Relaxed structures: amorphous SiO2/HfO2 with an oxide layer of 75% Ho and 25% B

Each slab has the added oxide between SiO2 below and HfO2 above. Learned potentials melted, quenched and relaxed it. DFT then relaxed only its middle, for up to 12 steps.

A slab (B2Hf24Ho6O108Si24), relaxed in r2SCAN:
164
Lattice="10.5 0 0 0 10.5 0 0 0 29" pbc="T T F"
O 4.816 9.271 5.254
O 5.303 1.534 5.38
O 2.946 6.941 5.477
O 7.318 10.379 5.465
O 1.127 8.597 5.568
O 5.71 4.229 5.681
Si 5.718 0.02 5.828
O 1.994 0.681 5.898
O 0.053 6.23 6.044
O 5.503 6.865 5.962
Si 4.252 7.87 5.97
O 3.381 3.003 6.228
O 7.854 5.862 6.18
Si 1.434 7.113 6.163
O 9.991 10.393 6.171
O 0.699 2.908 6.338
Si 5.011 2.874 6.262
Si 1.025 9.971 6.397
Si 8.499 0.38 6.477
O 8.59 2.023 6.455
Si 6.28 5.552 6.468
Si 2.096 2.129 6.654
Si 9.253 5.872 7.012
Si 9.8 2.844 7.185
O 3.852 8.416 7.437
O 5.594 0.103 7.451
O 9.397 4.352 7.551
O 5.571 2.79 7.807
O 1.685 7.072 7.783
O 1.512 9.627 7.927
O 8.112 10.235 7.92
O 6.005 5.307 8.07
O 2.183 1.842 8.258
O 9.069 6.907 8.276
Si 2.499 8.381 8.318
O 10.091 1.973 8.521
Si 6.66 10.375 8.633
Si 5.738 3.947 8.946
Si 0.991 1.993 9.383
O 6.699 8.966 9.532
O 6.359 0.956 9.819
O 7.01 3.645 9.877
O 4.486 4.311 9.923
Si 9.148 6.71 9.874
O 2.799 8.304 9.892
O 1.109 3.491 10.045
O 7.777 6.018 10.337
O 0.91 0.879 10.493
O 2.303 5.755 10.55
O 10.319 5.795 10.46
O 9.158 8.207 10.5
Si 1.008 4.818 10.913
Si 7.638 8.752 10.866
Si 2.827 7.194 11.045
Si 7.395 4.66 11.086
Si 6.554 0.669 11.442
Si 4.523 5.059 11.353
O 4.354 6.715 11.445
O 8.018 10.289 11.411
O 6.026 4.88 11.977
Ho 10.192 0.34 12.079
O 8.499 4.106 12.077
O 7.044 7.908 12.051
O 5.434 10.262 12.112
O 6.939 2.041 12.184
O 2.147 7.741 12.374
O 3.689 4.283 12.502
O 1.105 4.554 12.519
Si 8.158 2.792 13.027
O 9.519 1.99 13.074
O 2.193 2.193 13.133
Ho 5.355 8.287 13.209
Si 2.297 3.783 13.334
O 1.265 10.081 13.299
Si 1.97 8.697 13.701
O 3.459 9.249 14.13
Hf 3.075 0.828 14.278
Ho 5.271 4.163 14.278
O 7.401 3.234 14.383
O 4.778 1.635 14.522
O 5.511 6.329 14.623
O 7.938 0.251 14.726
O 8.412 6.067 14.734
O 2.787 4.132 14.831
O 1.208 7.906 14.837
O 6.548 8.807 14.909
B 7.789 9.472 15.02
Hf 10.074 6.853 15.445
O 8.767 8.653 15.583
O 0.403 5.126 15.659
Ho 6.675 1.65 15.822
Hf 7.007 6.895 15.82
O 1.936 0.794 15.934
O 5.463 3.477 16.216
B 0.748 1.323 16.527
O 0.52 2.641 16.573
Hf 1.843 4.271 16.85
O 0.098 0.319 17.187
O 9.296 6.666 17.247
Ho 9.076 4.358 17.325
O 6.798 5.507 17.41
O 6.827 0.195 17.516
O 3.913 0.318 17.539
O 3.498 5.522 17.523
O 6.875 8.121 17.527
O 7.833 2.629 17.664
Hf 1.945 9.814 17.735
Hf 5.054 4.231 17.941
O 3.433 8.359 17.889
Ho 8.982 9.376 17.908
O 3.114 3.054 18.022
Hf 5.302 9.371 18.132
O 0.5 4.818 18.205
O 0.626 8.364 18.164
Hf 7.171 1.443 19.131
Hf 10.445 6.641 19.146
Hf 3.716 1.535 19.157
O 5.438 2.696 19.163
Hf 3.653 6.788 19.175
Hf 7.151 6.784 19.173
O 2.086 0.223 19.457
O 8.721 5.347 19.524
O 8.768 7.931 19.482
O 5.386 7.983 19.543
O 8.668 0.255 19.581
O 5.281 5.483 19.6
O 5.375 0.215 19.659
O 1.867 6.175 19.722
O 0.082 1.459 21.29
O 3.581 1.464 21.284
O 7.077 1.46 21.286
O 0.079 6.71 21.295
O 3.584 6.714 21.292
O 7.079 6.71 21.295
O 0.082 4.183 21.486
O 3.576 4.187 21.487
O 7.078 4.186 21.486
O 0.079 9.434 21.481
O 3.577 9.438 21.49
O 7.08 9.433 21.485
Hf 1.828 0.05 21.771
Hf 5.33 0.048 21.772
Hf 8.829 0.049 21.771
Hf 1.829 5.298 21.779
Hf 5.328 5.3 21.78
Hf 8.831 5.299 21.777
Hf 0.079 2.713 22.873
Hf 3.578 2.711 22.872
Hf 7.077 2.712 22.87
Hf 0.079 7.966 22.874
Hf 3.578 7.964 22.876
Hf 7.08 7.961 22.877
O 1.837 1.417 23.245
O 5.33 1.417 23.244
O 8.822 1.421 23.242
O 1.835 6.67 23.248
O 8.831 6.67 23.25
O 1.827 3.858 23.305
O 5.325 3.858 23.3
O 8.83 3.86 23.297
O 5.329 6.667 23.254
O 1.825 9.111 23.299
O 5.33 9.107 23.298
O 8.83 9.111 23.298

A slab (B2Hf24Ho6O108Si24), relaxed in r2SCAN:
164
Lattice="10.5 0 0 0 10.5 0 0 0 29" pbc="T T F"
O 3.835 1.949 5.364
O 5.42 7.312 5.362
O 4.566 9.791 5.446
O 7.179 9.641 5.524
O 4.214 4.76 5.611
O 2.009 0.063 5.797
O 2.869 7.014 5.901
O 0.617 8.298 5.854
Si 5.799 8.831 5.928
O 9.753 10.49 5.855
Si 3.579 0.453 6.007
O 0.619 5.64 5.99
Si 4.319 6.324 6.106
O 7.817 1.751 6.213
Si 3.627 3.347 6.209
Si 8.202 0.136 6.336
O 2.006 3.444 6.387
Si 1.352 7.005 6.45
Si 0.658 9.84 6.352
O 9.778 3.491 6.498
Si 0.667 4.243 6.82
Si 8.435 2.931 7.198
O 5.976 8.555 7.522
O 3.978 0.544 7.585
O 4.425 3.103 7.605
O 7.401 4.099 7.721
O 4.625 6.351 7.708
O 8.092 10.269 7.93
O 0.725 9.852 7.961
O 1.272 7.04 8.083
Si 4.677 1.736 8.444
O 0.771 4.534 8.418
Si 5.634 7.336 8.535
O 8.822 2.155 8.564
O 6.238 1.427 8.768
Si 0.76 8.422 8.913
Si 7.788 0.97 8.979
O 6.863 6.361 8.984
Si 7.375 4.847 9.136
O 8.941 4.872 9.64
O 9.927 7.956 9.679
Si 10.461 4.167 9.804
O 4.974 8.063 9.812
O 4.181 1.857 10.009
O 1.832 8.904 10.073
O 6.43 4.121 10.184
O 10.475 2.611 10.435
O 8.257 0.848 10.518
O 5.76 10.433 10.909
O 0.46 5.025 11.05
O 10.491 10.417 11.147
Si 9.687 1.316 11.167
Si 5.29 8.89 11.163
Si 5.042 1.37 11.334
Ho 9.428 6.636 11.301
Si 1.132 9.319 11.477
Si 6.353 4.13 11.833
O 6.413 8.007 11.902
O 6.092 2.447 12.008
O 4.009 9.025 12.149
O 0.689 7.886 12.16
O 4.971 4.864 12.261
O 7.717 4.832 12.368
B 3.368 10.206 12.447
O 3.989 0.914 12.483
O 2.016 10.136 12.565
O 9.487 1.848 12.672
Ho 0.613 3.603 12.942
O 2.662 3.657 12.938
O 2.705 6.267 12.9
O 8.607 7.71 13.1
Si 3.621 4.913 13.208
Si 1.315 6.915 13.416
Si 7.089 8.198 13.375
O 0.124 5.748 13.491
O 6.819 9.723 13.876
Ho 7.879 1.126 14.126
Ho 8.581 5.938 14.544
O 6.537 7.259 14.593
O 4.118 5.049 14.728
O 1.363 7.839 14.689
O 0.291 3.004 15.014
O 6.347 1.97 15.227
O 7.158 4.675 15.278
O 8.822 0.175 15.768
Ho 5.559 9.336 15.829
O 4.016 0.216 15.871
Hf 5.584 5.619 15.907
Ho 0.152 9.129 15.859
O 1.21 0.6 16.056
O 9.237 7.317 16.105
Si 0.612 2.099 16.271
O 4.482 7.595 16.311
B 6.167 2.518 16.43
O 5.302 3.515 16.851
Hf 2.956 0.431 17.432
O 9.883 2.017 17.363
O 1.782 2.579 17.402
O 6.902 1.925 17.511
O 1.784 8.953 17.528
O 6.969 6.175 17.562
O 7.041 9.227 17.596
O 4.46 5.593 17.738
Hf 8.475 0.546 17.829
O 2.027 5.684 17.82
Hf 8.398 7.566 17.873
O 9.647 9.328 17.874
Hf 3.324 7.411 17.954
Hf 3.371 3.886 18.128
O 4.253 9.532 18.262
O 4.085 1.857 18.461
O 9.952 7.172 19.081
O 10.019 4.059 19.184
Hf 0.42 2.307 19.254
Hf 5.899 2.409 19.295
Hf 0.69 5.614 19.308
Hf 5.936 5.673 19.263
Hf 5.869 9.107 19.326
Hf 0.654 9.194 19.263
O 1.787 0.43 19.489
O 9.651 0.725 19.506
O 4.714 7.375 19.46
O 4.654 4.046 19.649
O 6.869 0.486 19.654
O 2.018 3.86 19.745
O 7.139 3.986 19.72
O 7.245 7.541 19.743
O 1.942 7.575 19.752
O 0.776 2.23 21.39
O 6.022 2.246 21.389
O 0.78 5.733 21.391
O 6.025 5.736 21.389
O 0.773 9.239 21.385
O 6.024 9.233 21.382
O 3.3 2.24 21.588
O 8.55 2.239 21.584
O 3.303 5.737 21.585
O 8.555 5.734 21.578
O 3.3 9.238 21.577
O 8.547 9.235 21.588
Hf 2.185 0.487 21.871
Hf 7.438 0.488 21.87
Hf 2.188 3.988 21.876
Hf 7.434 3.988 21.874
Hf 2.188 7.488 21.869
Hf 7.437 7.483 21.87
Hf 4.771 2.239 22.975
Hf 10.021 2.235 22.972
Hf 4.773 5.738 22.974
Hf 10.021 5.734 22.972
Hf 4.771 9.237 22.965
Hf 10.024 9.235 22.97
O 0.815 0.483 23.344
O 6.064 0.489 23.337
O 0.814 3.983 23.346
O 6.065 3.991 23.349
O 0.815 7.49 23.338
O 6.065 7.488 23.341
O 3.624 0.486 23.396
O 8.875 0.488 23.398
O 3.624 3.991 23.405
O 8.873 3.988 23.4
O 3.624 7.491 23.395
O 8.874 7.481 23.398

A slab (B2Hf24Ho6O108Si24), relaxed in r2SCAN:
164
Lattice="10.5 0 0 0 10.5 0 0 0 29" pbc="T T F"
O 3.696 0.195 5.214
O 1.957 2.213 5.252
O 0.95 10.071 5.301
O 6.264 9.827 5.414
O 7.103 7.134 5.588
O 8.821 9.131 5.597
Si 2.177 0.62 5.674
O 6.562 4.452 5.682
O 9.173 5.46 5.678
O 1.336 4.87 5.768
O 0.394 7.495 5.929
O 3.919 3.954 6.027
Si 7.304 8.705 6.042
Si 5.102 0.3 6.071
Si 2.313 3.588 6.118
Si 7.601 5.665 6.125
Si 10.387 9.056 6.085
O 5.554 1.892 6.19
Si 0.138 5.901 6.279
Si 5.445 3.518 6.485
O 2.238 0.575 7.283
O 10.259 9.547 7.628
O 4.855 10.169 7.555
O 2.057 3.175 7.666
O 7.612 5.646 7.747
O 6.982 8.707 7.656
O 0.058 5.784 7.893
O 5.776 3.847 8.075
Si 1.889 1.726 8.35
Si 5.565 8.991 8.421
O 4.657 7.613 8.46
O 0.335 1.472 8.746
Si 6.919 4.729 8.879
Si 10.296 10.442 8.956
O 8.479 4.032 9.136
Si 9.821 5.036 9.206
O 8.724 0.017 9.343
O 3.033 1.59 9.485
O 3.01 5.887 9.819
O 6.128 9.703 9.798
O 0.663 4.374 9.871
Si 3.807 7.323 9.938
O 0.613 9.72 10.123
O 6.199 5.208 10.18
O 9.272 6.021 10.417
Si 7.517 10.369 10.419
O 2.891 8.571 10.479
Si 2.01 4.848 10.647
O 7.31 1.443 10.911
Si 3.089 1.868 11.081
O 4.949 7.23 11.121
O 2.627 3.441 11.185
Si 1.766 9.536 11.247
Si 5.89 5.996 11.548
O 2.256 0.57 11.648
O 8.015 9.484 11.661
Si 8.698 5.45 11.844
O 4.474 1.85 11.906
O 8.547 3.818 11.862
O 1.634 5.759 11.94
Si 7.917 2.311 12.144
O 7.335 6.278 12.2
O 5.077 5.017 12.509
O 1.062 8.921 12.564
O 9.075 1.403 12.894
O 9.721 5.885 13.02
O 6.666 2.68 13.108
Ho 9.478 9.59 13.099
Si 0.756 5.429 13.268
Si 5.146 2.182 13.352
O 0.932 3.845 13.6
B 4.48 4.813 13.706
O 4.295 3.458 14.073
O 5.153 1.006 14.396
O 3.928 5.726 14.506
Ho 10.188 2.372 14.568
O 1.373 6.137 14.563
Ho 2.83 7.816 14.735
O 2.937 9.999 14.682
O 8.142 9.218 14.952
O 10.311 0.156 15.148
Ho 2.378 4.236 15.354
O 8.722 3.601 15.496
O 1.573 2.056 15.741
Ho 6 10.107 15.668
O 4.628 8.286 15.945
O 1.123 8.51 16.013
Si 8.939 10.232 15.963
Hf 1.853 0.001 16.065
O 7.895 0.945 16.095
O 0.378 4.132 16.386
B 9.508 4.262 16.386
O 9.277 9.577 17.421
O 2.871 3.932 17.546
O 8.888 4.672 17.506
O 5.78 1.269 17.645
Ho 7.731 2.667 17.593
O 5.949 3.922 17.732
O 2.719 6.702 17.665
O 6.337 9.244 17.711
O 2.765 9.324 17.691
O 2.724 1.331 17.809
O 9.869 1.7 17.762
Hf 1.101 2.685 17.924
O 6.272 6.743 17.92
Hf 1.045 7.926 17.947
Hf 4.538 7.965 17.94
O 9.714 7.02 17.959
Hf 4.426 2.735 18.236
Hf 7.923 7.989 18.248
O 0.831 4.241 19.191
O 0.802 9.498 19.24
Hf 6.192 0.089 19.31
Hf 9.636 0.28 19.28
Hf 6.198 5.234 19.324
Hf 2.696 5.392 19.285
Hf 9.569 5.376 19.32
Hf 2.708 0.018 19.375
O 4.484 9.404 19.478
O 7.862 1.431 19.597
O 7.905 4.193 19.626
O 8.002 9.42 19.638
O 4.354 4.143 19.685
O 4.359 6.686 19.703
O 4.412 1.433 19.825
O 0.984 1.494 19.753
O 1.062 6.718 19.757
O 7.938 6.722 19.821
O 2.669 0.321 21.435
O 6.173 0.321 21.435
O 9.672 0.321 21.436
O 2.676 5.572 21.435
O 6.178 5.571 21.432
O 9.673 5.57 21.434
O 2.677 2.849 21.635
O 6.179 2.85 21.632
O 9.676 2.849 21.633
O 2.676 8.1 21.63
O 6.175 8.099 21.627
O 9.676 8.099 21.63
Hf 0.925 1.737 21.921
Hf 4.428 1.739 21.92
Hf 7.926 1.736 21.921
Hf 0.926 6.988 21.917
Hf 4.425 6.987 21.915
Hf 7.926 6.987 21.914
Hf 2.677 4.323 23.022
Hf 6.179 4.326 23.02
Hf 9.676 4.323 23.021
Hf 2.675 9.574 23.02
Hf 6.174 9.572 23.019
Hf 9.674 9.573 23.02
O 0.923 0.369 23.394
O 4.423 0.37 23.392
O 7.924 0.37 23.396
O 0.925 3.177 23.449
O 4.43 3.179 23.446
O 7.927 3.18 23.446
O 0.927 5.618 23.39
O 4.428 5.619 23.389
O 7.926 5.622 23.392
O 0.925 8.428 23.442
O 4.426 8.427 23.443
O 7.923 8.429 23.439

A slab (B2Hf24Ho6O108Si24), relaxed in r2SCAN:
164
Lattice="10.5 0 0 0 10.5 0 0 0 29" pbc="T T F"
O 8.274 3.358 5.138
O 6.327 1.685 5.219
O 5.627 4.313 5.453
O 10.084 5.055 5.547
O 4.597 10.316 5.579
O 1.891 0.118 5.678
Si 6.782 3.162 5.71
O 0.167 2.249 5.852
Si 9.652 3.538 5.994
O 1.067 7.062 6
O 9.02 7.674 6.019
O 9.786 10.264 5.979
Si 5.993 0.391 6.147
O 7.184 9.766 6.082
O 3.271 8.268 6.219
O 3.303 5.57 6.295
Si 3.222 9.884 6.3
Si 0.534 0.724 6.382
Si 10.114 6.482 6.357
Si 8.67 9.215 6.51
Si 4.653 4.762 6.719
Si 2.508 6.942 6.712
O 6.888 3.154 7.338
O 4.352 3.371 7.555
O 9.363 3.619 7.577
O 5.704 0.952 7.671
O 5.41 5.811 7.685
O 9.987 6.098 7.949
O 3.261 10.345 7.851
O 0.81 0.624 8.011
Si 5.638 2.513 8.144
O 8.748 9.251 8.131
O 2.224 7.022 8.304
Si 9.175 4.836 8.616
O 6.569 7.898 8.629
Si 2.168 0.381 8.901
O 7.698 5.417 8.88
Si 6.348 6.304 8.885
Si 7.819 8.732 9.341
O 1.728 9.39 9.632
O 5.615 2.54 9.719
Si 2.273 7.854 9.746
O 2.553 1.585 9.892
O 9.877 4.622 10.019
O 7.309 10.092 10.122
O 5.746 6.007 10.351
O 8.577 7.783 10.362
O 3.707 8.023 10.523
O 8.077 2.547 10.784
Si 6.539 2.53 11.033
O 1.54 6.906 10.971
Si 2.603 1.363 11.536
O 3.579 5.174 11.451
Ho 9.747 6.463 11.464
Ho 9.984 3.068 11.551
Si 6.794 10.199 11.642
O 3.364 10.44 11.584
Si 5.188 5.289 11.651
Si 4.051 9.014 11.762
O 5.635 9.109 11.809
O 5.803 3.756 11.86
O 6.191 1.208 11.977
O 1.047 1.39 12.006
O 0.991 4.618 12.042
Si 2.163 5.665 12.024
O 8.814 4.859 12.541
O 3.312 2.303 12.633
O 7.878 9.795 12.75
O 5.512 5.959 13.056
O 9.343 7.627 13.294
O 3.613 8.558 13.264
O 2.331 6.072 13.621
O 9.913 2.699 13.796
Si 8.2 8.591 13.793
Ho 5.016 2.928 13.907
Ho 1.317 1.827 14.162
Hf 8.936 4.299 14.345
O 6.987 3.83 14.399
O 6.919 7.829 14.504
Si 3.674 9.377 14.65
O 2.737 0.187 14.775
Si 1.836 5.232 14.933
Hf 6.256 5.756 14.903
O 2.31 3.657 15.013
O 5.234 9.858 15.035
O 0.222 5.295 15.136
O 8.55 9.49 15.162
O 0.053 0.379 15.415
O 4.731 4.457 15.413
B 9.868 9.71 15.523
O 5.2 1.71 15.699
O 8.177 5.763 15.677
B 5.677 0.472 15.757
O 3.183 8.465 15.871
O 0.028 8.645 16.074
O 2.484 5.79 16.359
O 5.458 6.877 16.405
Hf 6.656 8.542 16.492
O 6.688 0.188 16.643
Ho 9.861 6.628 16.716
Ho 1.645 9.976 16.689
Hf 3.537 3.994 16.951
O 2.295 2.504 17.559
Hf 3.655 7.288 17.57
O 8.142 7.88 17.641
O 8.349 2.854 17.839
O 5.042 8.806 17.84
O 5.208 3.285 17.946
O 1.819 8.095 17.938
Hf 6.643 1.903 17.982
O 3.987 5.445 18.435
O 0.884 0.162 18.654
O 9.492 5.626 18.665
O 6.232 0.533 19.257
Hf 1.874 1.913 19.389
Hf 8.763 3.903 19.462
Hf 8.329 7.207 19.549
O 3.174 0.18 19.587
O 7.053 5.504 19.59
Hf 5.31 4.397 19.684
Hf 1.545 9.059 19.664
Hf 4.969 9.643 19.697
O 10.466 2.842 19.978
O 6.848 2.989 19.98
O 3.417 8.091 19.992
O 10.251 8.061 20.046
O 3.444 2.995 20.093
O 6.721 8.22 20.103
O 1.601 4.185 21.727
O 5.103 4.19 21.728
O 8.594 4.19 21.729
O 1.601 9.434 21.722
O 5.102 9.438 21.724
O 8.593 9.439 21.723
O 1.604 1.659 21.918
O 5.106 1.661 21.923
O 8.604 1.663 21.921
O 1.604 6.908 21.919
O 5.104 6.911 21.924
O 8.602 6.911 21.921
Hf 3.354 2.775 22.209
Hf 6.854 2.779 22.212
Hf 10.354 2.774 22.209
Hf 3.355 8.024 22.206
Hf 6.853 8.028 22.209
Hf 10.354 8.023 22.205
Hf 1.604 0.187 23.305
Hf 5.105 0.188 23.309
Hf 8.603 0.189 23.307
Hf 1.604 5.438 23.309
Hf 5.105 5.439 23.313
Hf 8.602 5.44 23.312
O 3.353 1.334 23.735
O 6.855 1.336 23.735
O 10.355 1.334 23.734
O 3.354 4.143 23.682
O 6.851 4.146 23.691
O 10.352 4.144 23.68
O 3.353 6.586 23.736
O 6.855 6.587 23.738
O 10.355 6.586 23.735
O 3.353 9.393 23.677
O 6.852 9.395 23.685
O 10.351 9.393 23.675

A slab (B2Hf24Ho6O108Si24), relaxed in r2SCAN:
164
Lattice="10.5 0 0 0 10.5 0 0 0 30" pbc="T T F"
O 10.432 10.447 5.481
O 2.629 0.649 5.582
O 0.204 5.222 5.579
O 7.85 9.579 5.604
O 2.8 4.302 5.698
O 0.784 2.546 5.759
O 5.471 4.987 5.81
O 8.093 5.905 5.77
O 9.876 7.841 5.932
O 6.049 7.687 5.963
O 5.212 10.276 5.978
Si 1.084 0.961 6.062
Si 1.238 4.073 6.16
Si 9.383 9.387 6.174
O 4.524 2.376 6.294
Si 6.55 6.152 6.277
Si 9.622 6.257 6.279
Si 4.257 4.004 6.394
Si 6.425 9.243 6.362
Si 4.026 0.804 6.45
O 1.032 0.646 7.65
O 1.184 4.244 7.772
O 9.28 9.691 7.779
O 6.723 6.075 7.871
O 9.85 6.064 7.898
O 3.598 0.367 7.983
O 4.113 4.438 7.951
O 6.734 9.429 7.964
Si 8.024 10.09 8.727
Si 2.177 0.593 8.772
O 7.815 1.216 8.818
Si 0.467 5.274 8.792
O 5.628 2.714 9.097
Si 4.753 4.048 9.399
Si 6.327 6.612 9.409
O 2.167 1.967 9.593
O 5.33 7.939 9.615
Si 6.536 1.576 9.781
O 10.14 4.287 9.804
O 1.493 6.075 9.758
O 1.825 9.895 9.773
O 5.575 5.299 9.995
O 5.702 0.211 10.09
O 8.238 9.383 10.136
O 7.606 6.906 10.399
O 3.751 3.683 10.621
Si 5.326 9.215 10.681
O 0.398 8.079 10.874
Si 2.636 2.587 11
Si 0.809 9.643 10.999
O 7.122 2.206 11.137
Si 1.162 6.709 11.241
Si 7.865 8.292 11.293
O 10.151 0.148 11.387
Si 10.492 4.101 11.353
O 3.951 9.443 11.479
O 1.397 3.376 11.678
O 6.397 8.79 11.81
O 3.151 1.426 12.002
O 0.071 5.622 11.986
O 9.377 3.293 12.136
Si 8.017 2.514 12.406
O 2.202 6.782 12.43
O 1.627 9.745 12.457
Si 3.137 10.365 12.527
O 8.784 8.293 12.59
O 8.285 1.209 13.347
O 7.151 3.442 13.447
Ho 9.867 9.992 13.455
O 3.564 10.317 14.052
Ho 1.085 6.119 14.156
Ho 6.881 5.337 14.719
O 0.246 8.201 14.797
Hf 7.014 1.906 14.897
O 4.769 5.247 14.895
O 6.216 10.47 14.894
O 1.942 4.29 14.953
O 6.134 7.536 15.008
O 0.357 0.758 15.125
O 4.947 2.183 15.218
O 9.693 4.933 15.278
Si 6.292 9.023 15.62
Hf 3.722 3.788 15.763
Hf 4.028 0.497 15.85
Ho 0.396 2.93 15.945
O 2.316 7.163 15.87
O 2.61 2.017 16.131
O 6.862 3.623 16.06
Si 1.165 8.29 16.121
O 8.541 1.794 16.167
B 0.93 0.366 16.289
O 1.86 9.784 16.307
B 9.012 5.105 16.439
Ho 4.378 6.851 16.399
O 8.008 6.018 16.648
O 4.878 9.147 16.552
O 7.414 9.088 16.762
O 0.725 1.037 17.461
O 9.232 4.234 17.527
O 4.107 4.778 17.466
O 0.375 7.948 17.495
Hf 7.663 2.654 17.769
O 1.43 3.654 17.794
O 4.02 0.959 17.917
O 6.704 0.928 18.358
Hf 2.348 1.979 18.368
O 5.085 7.357 18.494
Hf 6.398 9.009 18.479
O 6.609 4.174 18.627
Hf 7.867 5.863 18.81
O 7.985 7.805 18.942
O 9.05 2.347 19.26
Hf 10.175 8.129 19.298
Ho 0.032 3.897 19.419
O 9.467 9.91 19.355
Hf 4.773 4.731 19.535
O 4.09 2.818 19.641
O 9.739 5.995 19.55
O 4.585 9.662 19.58
Hf 5.244 1.13 19.823
O 3.192 5.998 19.885
Hf 3.526 7.967 19.965
O 1.36 2.245 20.128
O 1.536 8.83 20.051
O 6.989 9.792 20.325
Hf 8.498 0.774 20.356
O 6.541 5.918 20.355
O 6.846 1.909 20.814
O 4.852 7.839 21.539
O 10.164 0.571 21.744
O 10.433 4.154 21.729
O 4.965 4.436 21.707
O 10.359 7.563 21.793
O 5.163 0.621 21.929
O 2.429 4.125 21.931
O 2.351 7.587 21.872
O 2.369 0.469 22.017
Hf 1.528 2.333 22.159
O 7.623 3.826 22.221
Hf 1.322 5.787 22.178
Hf 1.24 9.284 22.242
Hf 6.355 9.282 22.165
Hf 6.564 5.652 22.349
O 7.599 7.678 22.392
O 7.674 0.193 22.817
Hf 6.476 2.131 23.307
Hf 3.838 7.56 23.286
Hf 9.202 4.011 23.405
Hf 3.958 4.261 23.44
Hf 9.261 7.353 23.443
Hf 3.89 0.374 23.539
Hf 9.435 0.674 23.538
O 3.115 2.338 23.61
O 0.199 2.337 23.685
O 0.008 5.763 23.747
O 5.187 6.09 23.723
O 5.134 9.097 23.735
O 2.695 5.878 23.776
O 2.584 9.22 23.848
O 8.068 5.703 23.866
O 10.107 9.248 23.891
O 8.286 2.283 24.247
O 5.647 3.616 24.227
O 5.416 1.064 24.547

A slab (B2Hf24Ho6O108Si24), relaxed in r2SCAN:
164
Lattice="10.5 0 0 0 10.5 0 0 0 29" pbc="T T F"
O 8.019 7.15 5.165
O 6.321 9.27 5.271
O 5.318 6.712 5.417
O 8.17 0.663 5.621
O 4.869 4.063 5.558
Si 6.573 7.713 5.743
O 5.598 1.404 5.793
O 0.346 6.641 5.812
O 3.066 2.214 5.971
Si 6.651 0.181 6.057
O 2.818 5.676 6.064
O 0.367 1.914 6.209
Si 4.449 5.534 6.158
Si 9.285 6.987 6.204
Si 4.62 2.615 6.29
O 8.524 3.012 6.39
Si 9.27 1.555 6.486
O 1.88 10.378 6.536
Si 1.857 1.486 6.768
Si 1.638 6.504 6.814
O 9.398 8.479 6.856
O 8.886 5.684 7.086
O 2.342 7.92 7.134
O 6.735 7.722 7.363
Si 8.494 4.187 7.502
O 6.513 10.289 7.655
O 9.37 0.597 7.809
O 4.791 5.529 7.753
Si 1.972 9.331 7.769
O 4.869 2.918 7.892
Si 9.541 9.507 8.112
O 7.057 4.287 8.203
O 1.124 5.967 8.281
O 2.27 1.735 8.355
O 9.59 3.572 8.53
Si 5.484 4.293 8.547
Si 6.81 8.898 8.473
O 0.569 9.319 8.605
O 3.149 9.835 8.761
O 8.342 9.054 9.085
Si 2.844 0.78 9.531
O 5.829 8.581 9.662
Si 1.666 6.107 9.799
Si 9.029 3.515 10.06
O 2.319 7.512 10.076
O 5.532 4.423 10.162
O 2.707 4.932 10.345
O 7.626 2.679 10.398
O 4.12 1.197 10.499
O 8.295 4.927 10.569
O 0.36 5.808 10.766
Ho 4.179 8.152 10.849
O 1.914 0.533 10.897
Si 6.919 4.086 10.942
O 10.159 2.986 11.104
Si 3.29 0.577 11.84
Si 3.352 5.122 11.838
O 4.267 6.383 12.046
O 3.999 3.724 12.328
O 3.858 9.682 12.312
Si 0.46 5.819 12.354
O 6.687 4.176 12.537
Si 9.877 3.1 12.683
O 1.963 5.312 12.889
O 0.251 7.306 12.909
O 9.9 4.741 13.065
O 3.245 1.492 13.213
O 8.483 2.435 13.192
O 0.519 2.317 13.515
Si 4.206 2.746 13.578
Si 7.099 3.146 13.729
O 5.746 2.166 13.813
Si 0.015 8.062 14.32
O 9.074 8.725 14.396
O 0.999 9.342 14.671
B 0.615 2.55 14.868
O 3.813 3.671 14.881
O 7.423 3.828 15.122
Ho 2.082 5.313 15.337
O 0.547 3.818 15.351
O 0.368 6.856 15.432
O 3.986 9.037 15.548
Ho 5.681 0.021 15.595
Ho 8.997 5.215 15.585
Ho 9.449 10.396 15.609
O 0.692 1.473 15.716
O 7.638 1.005 15.784
O 4.184 5.71 15.837
O 7.698 6.787 15.831
Hf 2.46 10.208 15.799
O 3.902 1.176 15.857
B 4.543 4.412 15.903
O 5.149 3.753 16.919
Ho 4.13 7.561 17.245
O 6.147 9.011 17.196
O 2.014 8.839 17.293
O 9.404 8.78 17.342
O 9.324 3.401 17.388
O 2.1 6.163 17.414
O 2.275 3.43 17.463
O 2.227 0.833 17.645
O 9.443 0.884 17.641
O 5.79 1.121 17.64
Hf 7.71 2.043 17.606
O 9.396 6.091 17.631
Hf 7.558 7.443 17.628
Hf 3.936 2.162 17.79
O 5.852 6.393 17.78
Hf 0.575 2.27 17.901
Hf 0.508 7.443 17.852
O 7.316 3.681 18.84
O 4.108 8.985 18.986
Hf 5.864 10.057 19.043
Hf 9.178 4.741 19.104
Hf 2.326 4.87 19.069
Hf 5.686 4.934 19.077
Hf 2.324 9.974 19.15
Hf 9.313 9.988 19.137
O 4.077 3.646 19.247
O 0.511 3.71 19.308
O 7.585 8.925 19.299
O 7.63 0.98 19.431
O 0.552 8.869 19.363
O 0.578 0.972 19.549
O 4.004 0.953 19.514
O 7.631 6.141 19.545
O 0.599 6.234 19.532
O 3.928 6.171 19.514
O 2.301 5.05 21.192
O 5.797 5.052 21.194
O 9.306 5.054 21.194
O 2.297 10.302 21.186
O 5.806 10.303 21.187
O 9.301 10.304 21.187
O 2.305 2.33 21.375
O 5.8 2.33 21.38
O 9.303 2.33 21.38
O 2.302 7.576 21.384
O 5.801 7.578 21.382
O 9.3 7.579 21.382
Hf 0.553 1.211 21.667
Hf 4.051 1.212 21.665
Hf 7.551 1.213 21.668
Hf 0.551 6.46 21.677
Hf 4.051 6.459 21.677
Hf 7.55 6.462 21.674
Hf 2.304 3.794 22.773
Hf 5.801 3.795 22.775
Hf 9.304 3.795 22.773
Hf 2.301 9.046 22.771
Hf 5.802 9.047 22.771
Hf 9.301 9.05 22.771
O 7.552 5.089 23.145
O 0.55 10.34 23.142
O 4.049 10.336 23.133
O 7.553 10.342 23.143
O 0.555 2.645 23.193
O 4.051 2.642 23.2
O 7.551 2.648 23.196
O 0.556 5.088 23.151
O 4.047 5.086 23.15
O 0.549 7.898 23.199
O 4.054 7.896 23.203
O 7.55 7.899 23.2
